Relaxed structures: amorphous SiO2/HfO2 with an oxide layer of 75% Na and 25% Nb

Each slab has the added oxide between SiO2 below and HfO2 above. Learned potentials melted, quenched and relaxed it. DFT then relaxed only its middle, for up to 12 steps.

A slab (Hf24Na6Nb2O104Si24), relaxed in r2SCAN:
160
Lattice="10.5 0 0 0 10.5 0 0 0 29" pbc="T T F"
O 0.985 2.749 5.461
O 1.237 5.369 5.587
O 4.037 5.784 5.658
O 2.121 0.061 5.835
O 10.129 0.573 5.835
O 2.299 7.861 5.812
O 9.185 4.072 6.043
O 6.572 4.59 6.146
Si 2.515 6.272 6.135
O 8.583 8.67 6.14
Si 1.067 1.28 6.17
O 7.373 2.01 6.223
Si 0.334 4.105 6.158
O 6.233 7.219 6.206
Si 5.492 5.781 6.472
Si 7.741 3.559 6.674
Si 1.964 9.177 6.71
Si 9.562 9.841 6.748
O 6.373 9.893 6.679
Si 7.108 8.425 6.839
Si 7.122 0.737 7.238
O 0.416 9.106 7.26
O 1.441 1.63 7.739
O 8.574 0.166 7.765
O 0.587 4.054 7.758
O 2.531 6.176 7.753
O 5.068 5.57 8.033
O 2.905 9.26 8.036
O 7.752 3.458 8.33
O 3.155 3.699 8.303
O 7.347 8.009 8.398
O 6.284 1.317 8.494
Si 1.657 3.068 8.475
Si 3.575 5.255 8.587
Na 5.069 9.874 8.827
Si 6.989 2.58 9.455
Si 2.559 9.191 9.672
O 3.187 0.187 10.026
O 1.307 2.832 10.014
Si 7.627 7.999 10.006
O 1.014 9.162 9.993
O 3.398 5.619 10.098
O 8.998 8.747 10.228
O 6.006 3.566 10.255
O 3.488 8.07 10.36
O 7.991 1.902 10.498
O 7.774 6.513 10.635
O 6.306 8.853 10.587
Si 10.288 9.267 11.095
O 9.915 0.347 11.211
O 4.092 2.404 11.224
Si 3.468 0.941 11.438
Si 3.728 6.588 11.407
Si 1.201 2.69 11.614
Si 5.111 3.625 11.637
Si 8.997 1.536 11.729
O 10.205 5.863 11.708
O 4.646 5.145 12.014
Si 8.574 5.944 11.983
Si 5.464 9.011 12.003
O 2.038 1.36 12.13
O 10.145 2.66 12.062
O 4.502 10.349 12.123
O 2.311 6.594 12.239
O 1.709 4.074 12.28
O 4.768 7.582 12.362
Si 1.083 5.578 12.515
O 0.088 8.594 12.454
O 8.048 4.592 12.575
O 5.776 3.098 13.02
O 8.181 1.362 13.108
O 8.109 7.076 13.116
O 6.605 9.302 13.13
Na 6.262 5.385 13.651
Si 7.537 8.278 13.99
Na 9.486 3.705 14.069
O 0.769 5.611 14.119
Na 1.355 8.203 14.07
Hf 6.67 1.905 14.296
O 8.742 9.047 14.717
O 5.079 0.985 14.98
O 6.484 7.649 15.113
O 3.161 6.614 15.151
O 10.309 1.266 15.696
Hf 1.891 5.192 15.727
O 7.238 3.112 15.802
O 7.412 0.319 15.859
Hf 4.659 7.554 15.918
O 0.222 3.848 16.104
O 0.383 8.926 16.094
Nb 9.35 10.256 16.069
O 3.09 3.753 16.285
Hf 5.594 0.236 16.708
O 4.289 9.248 16.785
Nb 0.028 2.615 17.393
O 1.511 6.266 17.421
O 5.203 6.609 17.486
Na 7.257 7.939 17.539
O 1.667 1.427 17.557
O 8.846 1.412 17.619
O 5.246 2.023 17.635
O 9.02 6.668 17.634
Hf 0.187 7.886 17.731
Hf 7.229 2.833 17.792
O 9.237 9.411 17.916
Hf 3.32 2.724 17.972
O 9.143 3.763 18.331
O 6.669 9.976 18.412
O 1.328 3.656 18.598
O 6.757 4.52 18.678
O 1.426 8.945 18.88
O 3.748 4.325 19.08
Hf 8.624 5.562 19.162
Hf 5.227 5.738 19.246
Hf 8.338 0.242 19.262
Hf 1.591 0.319 19.293
Hf 1.896 5.468 19.287
O 3.295 1.343 19.648
Na 4.817 9.337 19.565
O 10.364 1.197 19.706
O 7.205 1.794 19.68
O 0.039 6.432 19.709
O 3.457 6.766 19.765
O 6.99 6.787 19.761
O 1.699 0.217 21.386
O 5.208 0.22 21.384
O 8.71 0.22 21.38
O 1.697 5.468 21.388
O 5.207 5.473 21.384
O 8.704 5.473 21.39
O 1.702 2.741 21.586
O 5.205 2.744 21.576
O 8.703 2.747 21.578
O 1.712 7.994 21.583
O 5.211 7.997 21.575
O 8.714 7.995 21.583
Hf 3.455 1.629 21.871
Hf 6.956 1.629 21.865
Hf 10.451 1.627 21.869
Hf 3.461 6.88 21.87
Hf 6.961 6.88 21.87
Hf 10.461 6.877 21.876
Hf 1.703 4.212 22.971
Hf 5.206 4.214 22.965
Hf 8.703 4.213 22.971
Hf 1.712 9.462 22.972
Hf 5.214 9.462 22.966
Hf 8.714 9.465 22.967
O 3.458 0.253 23.34
O 6.965 0.253 23.335
O 10.455 0.251 23.341
O 3.453 5.504 23.337
O 6.952 5.505 23.343
O 10.455 5.502 23.348
O 3.457 3.064 23.396
O 6.953 3.063 23.394
O 10.449 3.06 23.398
O 3.467 8.312 23.398
O 6.961 8.313 23.396
O 10.466 8.309 23.404

A slab (Hf24Na6Nb2O104Si24), relaxed in r2SCAN:
160
Lattice="10.5 0 0 0 10.5 0 0 0 29" pbc="T T F"
O 5.09 1.649 5.471
O 2.459 2.173 5.486
O 3.092 10.142 5.453
O 7.808 2.2 5.735
O 2.63 7.328 5.76
Si 3.602 1.123 5.956
O 6.095 4.151 5.997
O 10.441 2.784 6.05
O 2.141 4.635 6.144
O 9.418 0.23 6.214
Si 6.279 2.517 6.187
O 0.182 6.115 6.206
Si 3.26 8.761 6.303
Si 1.507 3.139 6.383
Si 9.194 1.832 6.512
Si 1.749 6.162 6.536
O 4.846 8.746 6.527
O 8.343 5.433 6.643
O 9.32 8.074 6.77
O 6.265 6.781 6.943
Si 6.777 5.261 6.987
Si 9.443 6.507 7.142
O 7.219 9.412 7.065
Si 8.832 9.543 7.166
Si 6.088 8.315 7.433
O 3.617 1.126 7.587
O 6.202 2.205 7.786
O 2.619 8.9 7.781
O 1.699 2.822 7.978
O 8.988 1.961 8.137
O 1.749 6.509 8.143
O 6.53 4.688 8.487
Si 3.077 2.262 8.614
O 4.138 3.494 8.714
O 9.324 9.931 8.665
O 9.465 6.393 8.773
Si 5.746 3.326 8.864
Si 2.61 7.685 8.855
O 5.972 8.357 9.066
O 3.969 6.852 9.169
Si 9.176 0.888 9.372
O 2.837 1.668 10.063
Na 0.569 3.514 10.123
Si 5.148 7.452 10.117
O 2.138 8.393 10.238
O 7.833 0.864 10.288
O 10.412 1.298 10.34
O 6.015 2.923 10.381
Si 9.463 6.206 10.402
O 0.305 5.559 10.912
O 5.838 6.23 10.863
O 9.078 7.729 10.872
O 8.218 5.274 11.022
O 4.557 8.451 11.231
Si 3.011 8.81 11.554
Si 2.92 1.457 11.671
O 0.022 9.728 11.69
Si 7.826 0.787 11.918
Si 5.695 2.828 11.949
Si 6.92 5.655 11.916
O 3.094 10.381 11.947
Si 0.087 0.873 12.051
Si 9.289 8.755 12.084
O 1.444 1.841 12.224
O 4.114 2.443 12.22
O 7.959 9.709 12.318
O 9.142 1.565 12.448
O 6.524 1.547 12.517
O 6.194 4.272 12.585
O 2.507 7.885 12.779
Na 0.924 6.292 12.863
O 7.251 6.808 13.013
O 9.591 7.817 13.426
O 0.277 0.355 13.72
O 5.058 6.993 14.296
Si 8.182 7.344 14.303
Nb 3.336 7.477 14.54
Na 5.625 4.8 14.987
O 2.265 6.028 15.11
O 7.904 8.726 15.143
O 3.063 9.252 15.144
O 8.423 5.977 15.151
O 9.228 2.398 15.263
Na 0.083 4.367 15.265
Na 0.315 8.59 15.291
Na 5.662 9.256 15.283
Nb 0.15 1.197 15.351
O 1.647 2.287 15.451
O 1.103 0.035 16.752
O 9.23 0.439 16.777
O 6.731 4.051 16.847
O 3.974 4.166 16.768
O 3.96 7.519 16.801
O 6.673 0.535 16.894
O 3.763 0.696 17.018
O 6.687 7.538 17.046
O 9.288 7.642 16.99
Hf 8.087 2.355 17.128
O 1.433 4.228 17.107
O 9.199 4.156 17.084
O 1.471 7.648 17.062
Hf 2.815 2.532 17.207
Hf 2.814 9.335 17.238
Hf 7.986 9.253 17.22
Hf 2.705 5.868 17.28
Hf 8.11 5.885 17.261
Hf 5.449 4.107 18.442
Hf 0.099 0.458 18.529
Hf 5.372 0.643 18.455
Hf 5.356 7.543 18.499
O 9.53 2.235 18.574
Hf 0.085 4.098 18.558
Hf 0.129 7.614 18.551
O 4.312 9.318 18.627
O 4.307 2.442 18.69
O 4.238 5.81 18.685
O 1.562 2.241 18.815
O 9.522 5.887 18.787
O 9.444 9.345 18.779
O 6.837 2.342 18.877
O 6.806 5.779 18.931
O 6.799 9.336 18.915
O 1.554 5.893 18.981
O 1.569 9.395 18.975
O 0.43 0.59 20.604
O 5.68 0.585 20.616
O 0.426 4.086 20.605
O 5.675 4.08 20.618
O 0.428 7.588 20.606
O 5.677 7.576 20.617
O 2.959 0.585 20.8
O 8.208 0.583 20.81
O 2.955 4.089 20.802
O 8.202 4.08 20.818
O 2.957 7.587 20.802
O 8.206 7.582 20.813
Hf 1.842 2.336 21.083
Hf 7.091 2.33 21.105
Hf 1.841 5.837 21.086
Hf 7.091 5.831 21.104
Hf 1.842 9.337 21.086
Hf 7.094 9.332 21.1
Hf 4.426 0.583 22.197
Hf 9.683 0.584 22.195
Hf 4.424 4.084 22.198
Hf 9.683 4.081 22.197
Hf 4.424 7.583 22.198
Hf 9.681 7.583 22.196
O 0.478 2.336 22.562
O 3.279 2.336 22.613
O 5.721 2.33 22.577
O 8.536 2.33 22.63
O 0.477 5.834 22.563
O 3.279 5.838 22.618
O 5.722 5.829 22.577
O 8.537 5.834 22.626
O 0.476 9.339 22.561
O 3.278 9.335 22.62
O 5.721 9.333 22.567
O 8.535 9.335 22.626

A slab (Hf24Na6Nb2O104Si24), relaxed in r2SCAN:
160
Lattice="10.5 0 0 0 10.5 0 0 0 29" pbc="T T F"
O 4.387 8.602 5.471
O 2.157 7.042 5.611
O 7.006 9.18 5.636
O 1.742 9.541 5.689
O 4.971 0.527 5.881
O 9.665 8.575 5.898
Si 2.89 8.423 6.046
Si 5.517 9.542 6.187
O 5.868 2.868 6.325
O 10.315 5.756 6.29
O 10.125 0.453 6.418
O 2.182 4.626 6.35
O 7.888 6.806 6.394
O 8.047 4.34 6.495
Si 8.16 8.385 6.469
Si 0.329 9.527 6.508
O 3.144 2.26 6.633
Si 1.388 6 6.588
Si 4.702 1.822 6.792
O 0.4 2.81 6.809
Si 8.85 5.644 6.959
Si 1.938 3.24 7.113
Si 7.188 3.207 7.217
Si 9.874 1.693 7.39
O 8.286 2.009 7.373
O 3.113 8.473 7.663
O 5.635 9.435 7.801
O 0.643 9.047 8.046
O 1.496 6.551 8.119
O 8.072 8.752 8.064
O 4.987 1.571 8.385
O 8.966 5.626 8.582
Si 1.843 8.073 8.587
O 1.97 3.516 8.698
O 6.578 3.609 8.687
O 10.328 1.296 8.875
Si 6.776 9.222 8.928
Na 4.438 7.01 9.071
Si 5.43 2.703 9.514
O 6.361 8.001 9.94
O 7.204 10.483 9.863
O 2.445 8.174 10.027
O 3.985 3.18 10.197
Si 2.367 3.36 10.231
Si 9.214 5.733 10.164
Si 10.318 1.551 10.454
O 10.184 7.016 10.532
O 5.226 5.701 10.592
O 8.796 2.043 10.675
O 1.276 2.267 10.727
O 6.167 2.14 10.807
O 10.004 4.419 10.765
O 7.838 5.96 10.906
Si 7.45 1.153 11.053
Si 6.369 6.675 11.061
O 2.032 4.531 11.339
O 0.026 0.398 11.569
Si 2.683 8.556 11.596
O 2.456 10.127 11.827
O 4.117 8.157 12.039
Si 0.52 4.478 12.061
Si 0.022 7.25 12.116
Na 4.34 4.508 12.268
O 1.487 7.822 12.351
O 7.557 0.707 12.546
Si 1.26 0.323 12.649
O 6.369 7.151 12.61
Na 7.387 9.089 12.707
O 0.073 5.808 12.836
O 9.478 8.269 12.786
O 0.418 3.343 13.222
O 2.14 1.524 13.315
Hf 4.844 7.704 13.9
O 0.457 10.184 13.908
Na 9.105 1.648 13.972
O 4.051 5.839 13.958
Si 9.922 8.946 14.239
Si 1.629 2.783 14.253
O 5.767 9.455 14.344
O 2.812 3.781 14.549
Na 3.844 0.306 14.647
O 3.01 8.594 14.817
O 8.572 9.399 14.924
O 0.251 7.83 15.009
O 1.036 2.13 15.581
Nb 3.935 5.117 15.708
Hf 6.896 10.365 15.689
O 5.316 6.889 15.768
O 8.249 1.375 16.032
O 5.238 3.918 15.969
O 5.388 1.112 16.127
O 2.106 6.213 16.129
Nb 1.839 7.978 16.162
Na 8.748 7.527 17.251
O 6.702 9.097 17.259
O 3.186 3.607 17.357
O 0.42 8.712 17.412
Hf 1.531 2.362 17.531
O 10.347 3.602 17.496
O 3.367 8.67 17.507
Hf 5.01 2.38 17.582
Hf 5.174 7.532 17.637
Hf 8.812 2.2 17.721
O 4.02 5.897 17.693
O 6.978 3.14 17.778
O 3.081 1.099 17.933
O 0.196 1.043 18.166
O 8.806 5.743 18.573
O 6.365 6.428 18.672
O 8.391 0.633 18.857
O 5.404 0.76 18.924
Hf 10.356 9.754 19.001
Hf 3.502 9.992 19.042
Hf 7.099 4.686 19.113
Hf 3.167 4.78 19.108
Hf 10.412 4.828 19.126
O 1.556 5.933 19.115
Hf 6.907 9.917 19.167
O 1.665 3.335 19.509
O 5.071 3.715 19.469
O 5.12 8.705 19.53
O 8.765 3.405 19.636
O 8.664 8.698 19.555
O 1.71 9.234 19.648
O 3.42 4.673 21.227
O 6.922 4.67 21.226
O 10.419 4.673 21.226
O 3.427 9.919 21.222
O 6.921 9.922 21.225
O 10.428 9.924 21.221
O 3.423 2.145 21.413
O 6.918 2.145 21.417
O 10.42 2.147 21.419
O 3.421 7.394 21.423
O 6.925 7.392 21.414
O 10.417 7.396 21.42
Hf 1.671 3.263 21.706
Hf 5.17 3.264 21.708
Hf 8.669 3.262 21.708
Hf 1.67 8.51 21.705
Hf 5.173 8.51 21.706
Hf 8.67 8.512 21.705
Hf 3.423 0.675 22.804
Hf 6.92 0.677 22.808
Hf 10.422 0.675 22.806
Hf 3.418 5.924 22.813
Hf 6.921 5.926 22.81
Hf 10.416 5.925 22.811
O 1.675 1.821 23.229
O 5.168 1.825 23.236
O 8.668 1.825 23.235
O 1.668 4.629 23.181
O 5.167 4.632 23.183
O 8.668 4.632 23.181
O 1.664 7.071 23.235
O 5.173 7.073 23.233
O 8.666 7.077 23.241
O 1.675 9.879 23.177
O 5.174 9.882 23.179
O 8.674 9.885 23.173

A slab (Hf24Na6Nb2O104Si24), relaxed in r2SCAN:
160
Lattice="10.5 0 0 0 10.5 0 0 0 28" pbc="T T F"
O 1.002 2.716 5.031
O 2.104 0.169 5.093
O 9.487 4.816 5.148
O 2.278 7.878 5.053
O 1.642 5.239 5.16
O 3.65 2.209 5.296
O 10.461 9.365 5.355
Si 2.14 1.703 5.646
Si 0.465 4.179 5.573
Si 1.547 9.244 5.635
O 4.192 6.049 5.738
O 9.032 7.354 5.739
O 7.857 9.764 5.702
O 6.905 5.936 5.796
Si 2.596 6.413 5.758
O 5.622 3.816 5.895
Si 8.516 5.862 6.009
O 6.033 1.217 6.068
Si 4.952 2.414 6.244
Si 9.152 8.893 6.167
Si 5.515 5.344 6.411
Si 6.982 0.121 6.77
O 0.287 3.91 7.163
O 1.738 9.137 7.238
O 2.01 1.713 7.282
O 2.138 6.531 7.313
O 8.753 5.523 7.573
O 6.092 9.52 7.6
O 8.085 0.843 7.753
O 4.447 2.524 7.794
O 9.304 9.105 7.802
O 5.449 5.414 8.047
Si 2.284 7.912 8.135
O 3.814 0.083 8.162
Si 3.244 1.565 8.324
Si 9.769 4.477 8.263
O 3.886 8.082 8.384
Si 4.805 9.402 8.571
Si 9.109 10.449 8.672
O 10.353 0.918 9.021
O 9.218 3.199 9.066
O 10.49 5.503 9.342
O 1.349 7.762 9.437
Si 6.035 5.114 9.5
Na 8.309 7.067 9.481
O 7.516 4.872 9.71
O 3.038 1.98 9.853
Si 10.019 2.19 10.021
O 5.355 9.325 10.066
O 8.67 9.829 10.105
Si 0.542 6.669 10.364
O 0.808 2.922 10.599
O 5.05 5.4 10.707
O 9.786 7.361 11.139
Si 2.273 2.543 11.171
O 9.214 1.52 11.285
O 3.057 9.595 11.268
O 1.651 6.112 11.379
Si 9.484 10.391 11.437
Si 4.565 9.065 11.475
O 0.564 10.107 11.454
O 7.041 6.911 11.575
O 2.873 3.867 11.836
O 4.508 7.52 11.933
Si 5.578 6.296 12.032
O 2.238 1.397 12.299
Si 1.964 10.271 12.267
O 5.382 9.923 12.529
Si 2.076 5.107 12.563
Nb 8.432 7.751 12.702
O 8.851 9.716 12.722
O 5.624 5.456 13.374
O 0.81 4.646 13.452
O 2.967 5.769 13.748
Na 8.026 1.46 13.756
O 2.035 9.779 13.774
O 9.138 6.754 13.938
O 6.993 8.347 13.891
Si 5.814 9.478 14.056
O 6.241 0.362 14.703
O 4.382 2.841 14.742
Na 1.836 1.747 14.763
O 10.032 1.911 14.82
Hf 4.459 4.754 14.939
O 4.638 8.779 14.895
Nb 1.17 5.549 15.203
Na 7.462 6.348 15.503
O 1.279 7.386 15.482
Hf 2.721 8.948 15.595
O 7.248 2.681 15.731
O 10.148 4.855 15.82
Hf 5.486 1.781 16.106
Hf 9.168 2.96 16.206
O 2.616 4.736 16.219
Na 10.175 10.454 16.216
O 5.791 5.058 16.317
O 4.119 0.196 16.707
O 1.679 10.165 16.736
O 3.557 7.799 17.019
O 6.832 7.802 17.089
O 6.65 0.475 17.3
Hf 5.568 9.309 17.438
O 9.409 1.625 17.63
O 4.561 2.964 17.644
O 8.229 4.28 17.602
Na 0.579 8.164 17.888
O 0.666 3.984 18.148
O 9.155 9.381 18.091
Hf 6.188 4.278 18.187
Hf 2.725 4.044 18.412
Hf 2.82 0.221 18.527
O 9.717 6.529 18.523
Hf 8.099 7.744 18.641
Hf 8.095 0.621 18.678
O 4.479 5.418 18.692
Hf 3.595 7.179 18.897
Hf 9.552 4.677 18.971
O 4.334 9.253 18.972
O 2.252 2.157 19.054
O 2.025 5.949 19.14
O 7.021 2.438 19.183
O 7.081 5.871 19.231
O 1.763 9.266 19.246
O 6.883 9.347 19.228
O 3.055 0.614 20.816
O 8.302 0.61 20.804
O 3.058 4.111 20.823
O 8.305 4.117 20.807
O 3.055 7.606 20.816
O 8.304 7.608 20.811
O 0.531 0.612 21.006
O 5.776 0.602 21.005
O 0.532 4.109 21.01
O 5.781 4.105 21.013
O 0.53 7.61 21.004
O 5.779 7.603 21.011
Hf 1.649 2.36 21.305
Hf 6.892 2.354 21.288
Hf 1.65 5.86 21.301
Hf 6.898 5.855 21.299
Hf 1.647 9.359 21.296
Hf 6.893 9.355 21.294
Hf 4.311 0.601 22.401
Hf 9.558 0.609 22.39
Hf 4.314 4.102 22.406
Hf 9.559 4.109 22.393
Hf 4.311 7.601 22.402
Hf 9.562 7.609 22.393
O 5.463 2.349 22.824
O 0.207 2.358 22.826
O 3.019 2.354 22.78
O 8.267 2.361 22.756
O 0.208 5.861 22.82
O 3.019 5.861 22.778
O 5.463 5.851 22.829
O 8.269 5.86 22.772
O 0.208 9.359 22.819
O 3.02 9.358 22.768
O 5.462 9.351 22.826
O 8.267 9.365 22.762

A slab (Hf24Na6Nb2O104Si24), relaxed in r2SCAN:
160
Lattice="10.5 0 0 0 10.5 0 0 0 29" pbc="T T F"
O 3.56 4.599 5.464
O 1.228 3.155 5.667
O 6.222 5.467 5.719
O 5.62 2.829 5.791
O 1.014 5.761 5.817
O 0.452 0.403 6.062
Si 5.069 4.354 6.111
Si 2.032 4.522 6.116
O 8.871 6.285 6.132
O 6.392 0.08 6.175
O 6.923 8.059 6.24
O 0.21 8.219 6.322
Si 7.275 6.494 6.473
Si 0.953 1.858 6.628
Si 10.4 6.647 6.619
Si 6.131 1.59 6.743
Si 10.399 9.663 6.995
Si 7.186 9.444 7.054
O 2.431 1.623 7.238
O 8.786 9.761 7.165
O 7.603 1.926 7.302
O 10.278 2.245 7.682
O 4.848 4.446 7.718
O 2.263 4.556 7.728
O 5.017 1.381 7.896
O 8.531 4.134 8.058
O 7.056 6.276 8.065
Si 8.781 2.547 8.19
O 0.083 6.417 8.229
Si 3.51 1.493 8.43
O 0.661 9.747 8.44
O 6.623 9.384 8.589
Si 3.548 4.322 8.687
Si 7.683 5.137 8.996
O 3.064 0.186 9.239
O 3.448 2.837 9.334
Si 1.792 9.795 9.669
O 8.569 2.211 9.784
O 6.715 4.048 9.792
Si 10.22 6.304 9.826
O 3.764 5.357 9.851
O 8.641 5.898 10.04
Si 6.46 10.032 10.113
O 2.537 8.425 10.168
Na 9.419 0.199 10.334
O 6.266 1.226 10.284
O 5.064 9.275 10.43
Si 7.105 2.603 10.524
O 0.648 5.157 10.478
O 10.297 7.63 10.793
O 1.001 0.007 10.878
O 7.733 9.586 10.909
Si 3.883 8.46 11.137
Si 4.018 5.412 11.447
O 4.43 6.971 11.548
Na 6.995 7.52 11.549
O 7.238 3.029 12.109
O 5.138 4.464 12.095
Si 1.088 4.944 12.054
O 2.708 4.867 12.16
Si 0.738 0.068 12.529
Si 10.455 7.622 12.452
O 3.532 9.156 12.523
O 0.897 6.394 12.828
O 9.831 0.72 12.853
O 0.471 3.81 12.903
Si 6.418 4.187 13.034
O 7.198 5.641 12.994
O 0.602 8.983 12.952
O 2.052 0.757 13.139
O 6.175 8.928 13.052
O 9.026 7.384 13.224
Na 8.098 9.818 13.242
Na 9.212 2.769 13.277
Si 4.781 9.335 13.603
O 4.619 0.409 14.05
Si 8.076 6.399 14.164
O 6.285 3.757 14.574
Na 1.95 4.677 14.584
Nb 3.027 1.117 14.755
O 3.49 2.875 14.858
O 4.323 8.451 14.868
O 8.726 5.234 15.068
O 7.268 7.377 15.187
O 1.043 1.16 15.399
O 8.75 2.365 15.512
O 3.953 5.45 15.453
O 9.031 9.74 15.707
Nb 9.845 0.93 15.936
Hf 4.94 7.062 16.022
Hf 4.607 3.796 16.326
Hf 7.815 3.979 16.395
O 3.343 0.338 16.453
O 6.247 5.393 16.714
Hf 8.338 8.235 16.831
O 6.198 2.661 16.919
O 9.839 7.052 17.209
O 3.534 7.342 17.336
O 3.082 2.795 17.481
O 6.366 7.752 17.616
O 10.082 1.175 17.744
O 9.576 4.181 17.7
O 6.462 0.389 18.331
Hf 3.1 0.654 18.361
O 7.298 4.103 18.596
O 4.562 4.624 18.552
O 8.279 9.085 18.592
O 1.826 9.672 18.584
Hf 6.3 5.808 18.735
Hf 10.118 5.965 18.793
Hf 6.465 2.241 18.9
Hf 10.164 2.735 19.017
Hf 2.958 8.091 19.006
O 4.329 9.674 19.073
Hf 2.934 3.671 19.229
O 1.051 4.4 19.204
Hf 6.326 9.134 19.153
Na 10.235 9.748 19.338
O 1.527 1.846 19.513
O 8.256 6.435 19.524
O 1.242 7.006 19.546
O 4.511 1.938 19.558
O 8.388 1.895 19.629
O 4.921 7.106 19.659
O 3.026 3.055 21.208
O 6.529 3.059 21.205
O 10.02 3.062 21.209
O 3.042 8.305 21.201
O 6.536 8.308 21.201
O 10.028 8.309 21.207
O 3.031 0.529 21.397
O 6.535 0.533 21.396
O 10.033 0.532 21.399
O 3.035 5.777 21.4
O 6.535 5.78 21.403
O 10.035 5.783 21.41
Hf 1.282 1.645 21.69
Hf 4.783 1.647 21.685
Hf 8.283 1.651 21.688
Hf 1.287 6.893 21.69
Hf 4.787 6.896 21.687
Hf 8.283 6.899 21.693
Hf 3.033 4.309 22.793
Hf 6.532 4.309 22.793
Hf 10.03 4.31 22.797
Hf 3.037 9.558 22.785
Hf 6.536 9.561 22.785
Hf 10.034 9.562 22.79
O 1.285 0.205 23.216
O 4.784 0.208 23.21
O 8.286 0.211 23.213
O 1.277 3.013 23.163
O 4.782 3.016 23.16
O 8.276 3.017 23.166
O 1.287 5.455 23.223
O 4.781 5.459 23.218
O 8.281 5.46 23.222
O 1.292 8.264 23.157
O 4.79 8.266 23.158
O 8.28 8.268 23.165

A slab (Hf24Na6Nb2O104Si24), relaxed in r2SCAN:
160
Lattice="10.5 0 0 0 10.5 0 0 0 28" pbc="T T F"
O 8.038 7.598 5.138
O 1.297 8.131 5.224
O 9.515 9.741 5.161
O 1.614 5.299 5.341
O 1.598 0.231 5.388
O 8.597 4.931 5.524
O 2.584 2.646 5.638
O 6.602 9.758 5.617
Si 0.568 9.525 5.721
Si 8.099 9.102 5.768
O 4.185 0.449 6.099
O 0.085 3.268 6.136
Si 1.607 3.85 6.146
Si 8.619 6.443 6.102
Si 1.216 6.733 6.065
Si 2.69 1.112 6.221
O 10.165 6.702 6.504
Si 9.147 3.828 6.599
O 7.977 2.748 6.765
Si 5.559 10.349 6.757
O 0.426 9.484 7.348
O 2.138 6.81 7.4
O 8.351 9.051 7.38
O 6.371 1.012 7.504
O 7.773 6.522 7.475
O 2.039 4.202 7.664
O 2.243 1.185 7.79
O 9.152 0.88 7.965
Si 7.746 1.691 7.961
O 5.19 9.317 7.989
O 9.245 4.48 8.108
Si 9.56 9.828 8.135
Si 2.451 5.575 8.412
O 6.657 4.666 8.735
Si 8.066 5.465 8.655
O 4.051 5.562 8.658
Na 0.222 2.626 9.12
Si 2.772 1.119 9.366
O 4.31 0.7 9.483
Si 5.135 9.802 9.521
O 7.591 2.004 9.568
Si 5.299 5.085 9.585
O 9.745 9.335 9.627
O 1.539 5.784 9.723
O 2.562 2.571 10.038
O 8.598 6.177 9.983
O 1.884 0.103 10.247
O 4.394 8.58 10.213
O 6.572 10.17 10.157
O 4.676 3.893 10.446
O 5.743 6.337 10.486
Na 2.025 7.975 10.735
Si 7.282 0.968 10.835
O 10.352 3.848 10.808
Si 0.893 4.981 11.058
Si 9.53 9.485 11.232
Si 3.362 3.364 11.263
Si 4.949 7.473 11.33
O 8.705 0.383 11.443
Si 8.942 6.557 11.526
O 8.773 8.165 11.739
O 2.282 4.462 11.78
O 0.059 6.236 11.807
Si 1.69 0.1 11.941
O 0.482 9.428 11.939
O 6.478 1.633 12.031
O 3.603 7.101 12.1
O 3.995 2.453 12.429
O 5.816 8.227 12.428
O 7.902 5.929 12.547
O 1.137 1.393 12.593
Na 9.851 2.624 12.64
O 3.007 9.938 12.609
O 5.986 4.071 12.797
Si 5.52 2.529 13.063
Si 7.062 4.979 13.592
Nb 4.144 8.633 13.618
O 8.277 3.9 13.945
Na 0.886 7.161 14.162
O 5.611 2.066 14.578
O 2.97 7.788 14.556
Na 0.879 0.464 14.719
O 6.392 5.77 14.79
Na 8.152 8.387 14.837
O 5.418 9.147 14.868
O 0.034 5.277 15.324
O 10.464 8.917 15.341
O 10.37 2.42 15.529
Nb 9.201 3.927 15.604
Hf 5.786 1.934 16.645
O 7.843 2.712 16.601
O 4.403 0.323 16.656
O 8.084 5.088 16.693
O 4.706 7.308 16.803
O 7.235 7.661 16.827
O 7.02 0.222 16.851
O 5.251 3.91 16.906
Hf 6.045 5.79 16.883
O 2.03 7.282 16.903
Hf 5.643 9.146 16.922
O 1.53 0.355 17.01
O 2.181 3.814 16.986
Hf 0.635 8.84 17.142
Hf 0.988 5.565 17.161
Hf 0.757 2.238 17.419
O 10.132 4.065 17.696
O 10.139 6.959 17.78
O 9.47 9.351 18.142
Hf 3.214 0.327 18.372
O 4.473 2.028 18.387
Hf 8.238 3.727 18.405
Hf 8.206 0.388 18.486
O 9.645 1.786 18.468
Hf 3.603 3.852 18.465
Hf 3.394 7.327 18.455
Hf 8.362 7.528 18.458
O 4.577 5.633 18.603
O 4.412 9.136 18.566
O 2.01 5.591 18.943
O 7.297 5.629 18.886
O 1.924 9.06 18.902
O 2.022 2.102 18.975
O 7.064 2.129 18.951
O 7.092 9.124 18.98
O 3.112 0.352 20.582
O 8.362 0.352 20.587
O 3.11 3.852 20.584
O 8.362 3.852 20.588
O 3.112 7.352 20.581
O 8.364 7.351 20.587
O 0.583 0.352 20.775
O 5.834 0.352 20.779
O 5.832 3.85 20.778
O 0.582 3.853 20.779
O 0.583 7.353 20.778
O 5.836 7.351 20.778
Hf 1.698 2.103 21.066
Hf 6.949 2.102 21.071
Hf 1.697 5.603 21.065
Hf 6.949 5.6 21.069
Hf 1.699 9.102 21.064
Hf 6.95 9.101 21.068
Hf 4.362 0.35 22.168
Hf 9.615 0.35 22.17
Hf 4.361 3.849 22.169
Hf 9.612 3.851 22.173
Hf 4.362 7.351 22.166
Hf 9.613 7.352 22.171
O 3.067 2.104 22.541
O 8.318 2.104 22.546
O 3.066 5.606 22.54
O 8.316 5.603 22.545
O 3.067 9.105 22.538
O 8.318 9.104 22.544
O 0.26 2.1 22.592
O 5.509 2.101 22.596
O 0.259 5.602 22.593
O 5.507 5.6 22.591
O 0.261 9.102 22.591
O 5.509 9.1 22.591
